Relaxed structures from a DFT study of rutile TiO2 with 1 Ge for Ti in 8 formula units; (101) film clamped to the lattice of RuO2

They can include metastable forms, forms that only their symmetry keeps from distorting, and reference structures, such as a clean host or a free molecule. Many lattices were held, and may come from another functional. Learned potentials proposed many of the starting structures, and made any amorphous part.

A crystal, started in the rutile structure (1 Ge, 16 O and 7 Ti atoms), loosely relaxed in PBEsol while clamped as a (101) film:
24
Lattice="4.6093 4.4727 -0.1535 4.5874 -4.4593 -0.1498 -4.8605 0.0044 -5.736" pbc="T T T"
O 2.894 -1.313 -5.991
Ti 4.328 0.022 -6.032
O -3.426 1.329 -5.754
Ti 2.142 -2.184 -4.491
O 3.532 0.916 -4.526
Ti 2.167 2.311 -4.486
O 0.662 -0.901 -4.449
O -1.065 0.908 -4.38
O 0.67 3.564 -4.447
Ti 4.498 0.034 -3.083
O 3.019 -1.328 -2.998
O 1.304 1.334 -3.008
O 3.038 3.151 -3.047
O 1.299 -3.128 -2.935
Ti -0.114 0.012 -2.942
O 5.392 -0.913 -1.654
O 3.64 -3.538 -1.586
O 3.658 0.917 -1.585
Ge 2.226 -2.228 -1.544
O 0.814 -0.915 -1.501
Ti 2.2 2.19 -1.543
O 3.145 -1.332 -0.152
Ti 4.64 0.041 -0.159
O 6.036 1.342 -0.246

A crystal, started in the rutile structure (GeTi7O16), relaxed in PBEsol while clamped as a (101) film:
{"group": "P-1", "cell": {"a": 6.397, "b": 6.43, "c": 7.393, "alpha": 115.38, "beta": 114.34, "gamma": 91.73}, "sites": [["Ge", "1d", 0.5, 0, 0], ["O", "2i", 0.055, 0.2425, 0.5015], ["O", "2i", 0.1189, 0.4333, 0.253], ["O", "2i", 0.1331, 0.8227, 0.2502], ["O", "2i", 0.1986, 0.0066, 0.9994], ["O", "2i", 0.3034, 0.4921, 0.001], ["O", "2i", 0.3716, 0.6858, 0.7575], ["O", "2i", 0.3875, 0.0742, 0.7597], ["O", "2i", 0.4453, 0.2565, 0.4994], ["Ti", "1c", 0, 0.5, 0], ["Ti", "2i", 0.1244, 0.1365, 0.2503], ["Ti", "2i", 0.2508, 0.7683, 0.4994], ["Ti", "2i", 0.3758, 0.3876, 0.7516]]}

A crystal, started in the rutile structure (GeTi7O16), relaxed in r2SCAN+rVV10 while clamped as a (101) film:
{"group": "P-1", "cell": {"a": 6.398, "b": 6.419, "c": 7.404, "alpha": 115.21, "beta": 114.48, "gamma": 91.65}, "sites": [["Ge", "1d", 0.5, 0, 0], ["O", "2i", 0.0549, 0.2429, 0.5012], ["O", "2i", 0.1188, 0.4321, 0.2526], ["O", "2i", 0.1333, 0.8227, 0.2513], ["O", "2i", 0.1995, 0.0065, 0.9996], ["O", "2i", 0.3031, 0.4922, 0.0006], ["O", "2i", 0.3722, 0.6863, 0.7587], ["O", "2i", 0.3874, 0.074, 0.7599], ["O", "2i", 0.4456, 0.257, 0.4998], ["Ti", "1c", 0, 0.5, 0], ["Ti", "2i", 0.1245, 0.1329, 0.2499], ["Ti", "2i", 0.251, 0.7633, 0.5005], ["Ti", "2i", 0.3758, 0.3842, 0.7517]]}

A crystal, started in the rutile structure (GeTi7O16), relaxed in LDA while clamped as a (101) film:
{"group": "P-1", "cell": {"a": 6.355, "b": 6.368, "c": 7.338, "alpha": 115.28, "beta": 114.44, "gamma": 91.72}, "sites": [["Ge", "1d", 0.5, 0, 0], ["O", "2i", 0.0545, 0.2417, 0.5012], ["O", "2i", 0.1179, 0.432, 0.2527], ["O", "2i", 0.1342, 0.8229, 0.251], ["O", "2i", 0.1993, 0.0074, 0.9995], ["O", "2i", 0.3029, 0.4913, 0.0009], ["O", "2i", 0.3707, 0.6852, 0.7574], ["O", "2i", 0.3881, 0.0748, 0.7596], ["O", "2i", 0.4456, 0.2574, 0.4993], ["Ti", "1c", 0, 0.5, 0], ["Ti", "2i", 0.1245, 0.1317, 0.2502], ["Ti", "2i", 0.2506, 0.7612, 0.4997], ["Ti", "2i", 0.3756, 0.3824, 0.7514]]}
